Relaxed surfaces of HfWO4 (Cmmm)

Miller indices refer to the conventional cell with roughly a = 6.6 Å, b = 6.7 Å, c = 3.2 Å. A slab's termination, or an adsorbate's site, needn't be the most stable one. Unless it was free, the lattice is the bulk crystal's, which may come from another functional.

A (010) slab (6 Hf, 24 O and 6 W atoms), relaxed in r2SCAN+U with the first 12 atoms held:
36
Lattice="6.4219 0 0 0 6.7066 0 0 0 24.441" pbc="T T F"
O 0 3.353 10.896
O 3.211 3.353 10.896
Hf 0 0 12.221
Hf 3.211 0 12.221
O 1.605 1.338 12.221
O 4.816 1.338 12.221
W 1.605 3.353 12.221
W 4.816 3.353 12.221
O 1.605 5.368 12.22
O 4.816 5.368 12.22
O 0 3.353 13.545
O 3.211 3.353 13.545
O 3.218 0.618 7.745
O 0.004 6.121 7.738
W 1.611 0.007 8.741
W 4.822 0.007 8.744
O 1.385 2.109 8.716
O 5.06 2.105 8.714
O 1.835 4.608 8.711
O 4.587 4.612 8.712
Hf 3.219 3.053 8.92
Hf 0.001 3.662 8.923
O 3.215 0.064 10.17
O 0.003 6.639 10.171
O 3.206 0.065 14.275
O 6.416 6.634 14.276
Hf 3.209 3.05 15.526
Hf 6.412 3.668 15.517
W 1.599 0.012 15.702
W 4.811 0.012 15.7
O 1.369 2.113 15.72
O 5.052 2.109 15.723
O 1.823 4.611 15.735
O 4.574 4.614 15.736
O 3.205 0.65 16.688
O 6.415 6.131 16.709

A (010) slab (6 Hf, 24 O and 6 W atoms), relaxed in r2SCAN+U with the first 12 atoms held:
36
Lattice="6.4219 0 0 0 6.7066 0 0 0 24.441" pbc="T T F"
O 0 3.353 9.643
O 3.211 3.353 9.643
Hf 0 0 10.967
Hf 3.211 0 10.967
O 1.605 1.338 10.967
O 4.816 1.338 10.967
W 1.605 3.353 10.967
W 4.816 3.353 10.967
O 1.605 5.368 10.967
O 4.816 5.368 10.967
O 0 3.353 12.292
O 3.211 3.353 12.292
O 0.013 6.677 6.428
O 3.224 1.142 6.607
O 1.821 4.834 7.366
O 4.628 4.833 7.364
W 1.618 0.281 7.508
W 4.83 0.28 7.508
O 1.351 2.326 7.562
O 5.098 2.326 7.562
Hf 3.224 3.231 7.595
Hf 0.013 3.941 7.772
O 3.223 0.086 8.897
O 0.011 6.38 8.898
O 3.199 0.08 13.039
O 6.409 6.389 13.035
Hf 6.409 3.937 14.165
Hf 3.198 3.232 14.34
W 1.592 0.28 14.426
W 4.804 0.281 14.427
O 1.324 2.324 14.374
O 5.072 2.326 14.375
O 1.793 4.832 14.569
O 4.602 4.833 14.569
O 3.199 1.143 15.327
O 6.41 6.675 15.506

A (010) slab with H added as an adsorbate (1 H, 6 Hf, 24 O and 6 W atoms, net moment 1 μB), relaxed in r2SCAN+U with the first 12 atoms held:
37
Lattice="6.4219 0 0 0 6.7066 0 0 0 24.441" pbc="T T F"
O 0.013 6.677 6.431
O 3.224 1.142 6.611
O 1.821 4.834 7.37
O 4.628 4.833 7.368
W 1.618 0.281 7.512
W 4.83 0.28 7.511
O 1.351 2.326 7.565
O 5.098 2.326 7.565
Hf 3.224 3.231 7.599
Hf 0.013 3.941 7.775
O 3.223 0.086 8.901
O 0.011 6.38 8.901
O 3.253 3.297 9.588
O 6.37 3.524 9.711
Hf 3.213 0.006 10.935
Hf 0.038 6.643 10.918
O 1.597 1.269 10.996
O 4.856 1.336 11.008
W 4.85 3.336 10.953
W 1.621 3.35 10.971
O 1.656 5.416 11.068
O 4.816 5.363 11.057
O 3.294 3.451 12.246
O 6.414 3.299 12.416
O 0.047 0.063 13.114
O 3.281 6.55 13.202
Hf 3.205 3.687 14.143
Hf 6.4 3.111 14.335
W 1.531 0.119 14.389
O 1.828 2.154 14.401
O 4.552 2.179 14.373
W 4.845 0.071 14.455
O 1.452 4.727 14.608
O 4.958 4.723 14.673
O 6.346 0.881 15.455
O 3.135 6.693 15.738
H 3.117 0.363 16.619

A (010) slab with H added as an adsorbate (1 H, 6 Hf, 24 O and 6 W atoms, net moment 1 μB), relaxed in r2SCAN+U with the first 12 atoms held:
37
Lattice="6.4219 0 0 0 6.7066 0 0 0 24.441" pbc="T T F"
O 0.013 6.677 6.431
O 3.224 1.142 6.611
O 1.821 4.834 7.37
O 4.628 4.833 7.368
W 1.618 0.281 7.512
W 4.83 0.28 7.511
O 1.351 2.326 7.565
O 5.098 2.326 7.565
Hf 3.224 3.231 7.599
Hf 0.013 3.941 7.775
O 3.223 0.086 8.901
O 0.011 6.38 8.901
O 3.25 3.3 9.613
O 0.04 3.496 9.702
O 4.796 5.348 10.94
Hf 6.397 6.677 10.935
O 1.585 1.321 10.971
O 4.767 1.32 10.967
W 1.576 3.325 10.95
W 4.811 3.345 10.951
O 1.57 5.364 10.982
Hf 3.187 6.65 10.988
O 3.136 3.496 12.13
O 6.335 3.327 12.282
O 6.31 0.147 13.016
O 3.212 6.242 13.13
Hf 3.149 3.975 14.055
O 4.499 2.306 14.184
O 1.845 2.382 14.241
W 1.536 0.272 14.389
W 4.852 0.286 14.362
Hf 6.397 3.21 14.355
O 1.37 4.82 14.625
O 4.939 4.855 14.662
O 6.362 1.269 15.352
O 3.257 0.212 15.681
H 3.303 0.624 16.546

A (010) slab with H added as an adsorbate (1 H, 6 Hf, 24 O and 6 W atoms, net moment 1 μB), relaxed in r2SCAN+U with the first 12 atoms held:
37
Lattice="6.4219 0 0 0 6.7066 0 0 0 24.441" pbc="T T F"
O 0.013 6.677 6.431
O 3.224 1.142 6.611
O 1.821 4.834 7.37
O 4.628 4.833 7.368
W 1.618 0.281 7.512
W 4.83 0.28 7.511
O 1.351 2.326 7.565
O 5.098 2.326 7.565
Hf 3.224 3.231 7.599
Hf 0.013 3.941 7.775
O 3.223 0.086 8.901
O 0.011 6.38 8.901
O 3.185 3.236 9.579
O 0.067 3.585 9.721
W 1.604 3.322 10.928
W 4.798 3.323 10.945
Hf 6.413 6.555 10.94
Hf 3.243 0.065 10.957
O 4.933 1.243 10.986
O 1.504 1.321 10.963
O 1.722 5.331 11.086
O 4.735 5.393 11.065
O 3.142 3.191 12.287
O 0.018 3.395 12.324
O 3.186 0.235 13.104
O 6.418 6.498 13.217
Hf 3.195 3.121 14.188
Hf 6.409 3.473 14.212
W 4.753 6.658 14.447
O 4.935 2.015 14.536
O 1.725 4.577 14.504
O 4.672 4.582 14.488
W 1.629 6.665 14.455
O 1.472 2.021 14.571
O 3.2 0.042 15.631
O 6.399 6.388 15.789
H 6.394 0.089 16.658

A (010) slab with H added as an adsorbate (1 H, 6 Hf, 24 O and 6 W atoms, net moment 1 μB), relaxed in r2SCAN+U with the first 12 atoms held:
37
Lattice="6.4219 0 0 0 6.7066 0 0 0 24.441" pbc="T T F"
O 0.013 6.677 6.431
O 3.224 1.142 6.611
O 1.821 4.834 7.37
O 4.628 4.833 7.368
W 1.618 0.281 7.512
W 4.83 0.28 7.511
O 1.351 2.326 7.565
O 5.098 2.326 7.565
Hf 3.224 3.231 7.599
Hf 0.013 3.941 7.775
O 3.223 0.086 8.901
O 0.011 6.38 8.901
O 3.237 3.216 9.613
O 0.045 3.552 9.713
Hf 3.18 0.073 10.938
W 4.763 3.331 10.936
O 4.664 5.347 10.938
O 1.453 1.314 10.967
O 4.911 1.309 10.973
W 1.609 3.33 10.976
O 1.701 5.35 11.005
Hf 6.39 6.537 10.991
O 6.324 3.553 12.129
O 3.13 3.257 12.289
O 3.209 0.24 13.022
O 6.31 6.205 13.132
Hf 6.334 3.979 14.062
O 5.01 2.325 14.242
O 1.24 2.37 14.197
W 1.552 0.271 14.383
W 4.657 0.298 14.374
Hf 3.096 3.203 14.366
O 1.701 4.807 14.646
O 4.534 4.879 14.627
O 3.14 1.268 15.372
O 6.258 0.187 15.68
H 6.233 0.553 16.565

A (010) slab with H added as an adsorbate (1 H, 6 Hf, 24 O and 6 W atoms, net moment 1 μB), relaxed in r2SCAN+U with the first 12 atoms held:
37
Lattice="6.4219 0 0 0 6.7066 0 0 0 24.441" pbc="T T F"
O 0.013 6.677 6.431
O 3.224 1.142 6.611
O 1.821 4.834 7.37
O 4.628 4.833 7.368
W 1.618 0.281 7.512
W 4.83 0.28 7.511
O 1.351 2.326 7.565
O 5.098 2.326 7.565
Hf 3.224 3.231 7.599
Hf 0.013 3.941 7.775
O 3.223 0.086 8.901
O 0.011 6.38 8.901
O 3.258 3.295 9.616
O 0.025 3.492 9.701
W 1.572 3.324 10.936
O 1.577 5.357 10.937
Hf 6.396 6.669 10.942
O 1.585 1.321 10.953
O 4.776 1.316 10.996
W 4.805 3.342 10.962
O 4.79 5.349 10.972
Hf 3.177 6.652 10.984
O 3.121 3.496 12.13
O 6.341 3.337 12.287
O 0.026 0.091 13.017
O 3.084 6.254 13.134
Hf 3.131 3.937 14.061
O 1.799 2.334 14.228
O 4.48 2.349 14.185
W 4.774 0.242 14.371
W 1.46 0.29 14.407
Hf 6.325 3.213 14.355
O 4.9 4.788 14.677
O 1.361 4.853 14.685
O 6.383 1.237 15.347
O 3.055 0.268 15.702
H 3.041 6.443 16.501

A (010) slab with H added as an adsorbate (1 H, 6 Hf, 24 O and 6 W atoms, net moment 1 μB), relaxed in r2SCAN+U with the first 12 atoms held:
37
Lattice="6.4219 0 0 0 6.7066 0 0 0 24.441" pbc="T T F"
O 0.013 6.677 6.431
O 3.224 1.142 6.611
O 1.821 4.834 7.37
O 4.628 4.833 7.368
W 1.618 0.281 7.512
W 4.83 0.28 7.511
O 1.351 2.326 7.565
O 5.098 2.326 7.565
Hf 3.224 3.231 7.599
Hf 0.013 3.941 7.775
O 3.223 0.086 8.901
O 0.011 6.38 8.901
O 3.234 3.212 9.613
O 0.045 3.546 9.712
Hf 3.182 0.073 10.944
W 4.762 3.334 10.934
O 4.664 5.346 10.928
O 1.461 1.315 10.972
O 4.913 1.315 10.973
W 1.608 3.333 10.975
O 1.693 5.354 11.008
Hf 6.387 6.541 10.989
O 6.326 3.563 12.129
O 3.13 3.274 12.294
O 3.234 0.194 13.02
O 6.291 6.223 13.134
Hf 6.341 3.973 14.063
O 5.006 2.348 14.232
O 1.251 2.373 14.201
W 1.558 0.267 14.378
W 4.667 0.313 14.403
Hf 3.106 3.219 14.366
O 1.702 4.815 14.664
O 4.559 4.874 14.68
O 3.159 1.261 15.364
O 6.263 0.273 15.697
H 6.249 6.523 16.539

A (010) slab (6 Hf, 24 O and 6 W atoms), relaxed in r2SCAN+U with the first 12 atoms held:
36
Lattice="6.4219 0 0 0 6.7066 0 0 0 24.441" pbc="T T F"
O 0.013 6.677 6.431
O 3.224 1.142 6.611
O 1.821 4.834 7.37
O 4.628 4.833 7.368
W 1.618 0.281 7.512
W 4.83 0.28 7.511
O 1.351 2.326 7.565
O 5.098 2.326 7.565
Hf 3.224 3.231 7.599
Hf 0.013 3.941 7.775
O 3.223 0.086 8.901
O 0.011 6.38 8.901
O 3.241 3.222 9.616
O 0.04 3.544 9.715
W 4.765 3.342 10.944
O 4.673 5.351 10.938
Hf 3.185 0.068 10.968
O 1.47 1.325 10.962
O 4.902 1.324 10.993
W 1.608 3.342 10.97
O 1.694 5.352 10.983
Hf 6.396 6.562 10.966
O 6.333 3.562 12.152
O 3.127 3.264 12.302
O 3.157 0.135 13.049
O 6.356 6.265 13.068
Hf 6.35 4.038 14.075
O 1.253 2.37 14.249
O 5.026 2.374 14.264
W 1.533 0.338 14.405
W 4.756 0.345 14.407
Hf 3.139 3.261 14.355
O 1.735 4.878 14.589
O 4.55 4.88 14.589
O 3.14 1.257 15.31
O 6.359 0.098 15.505
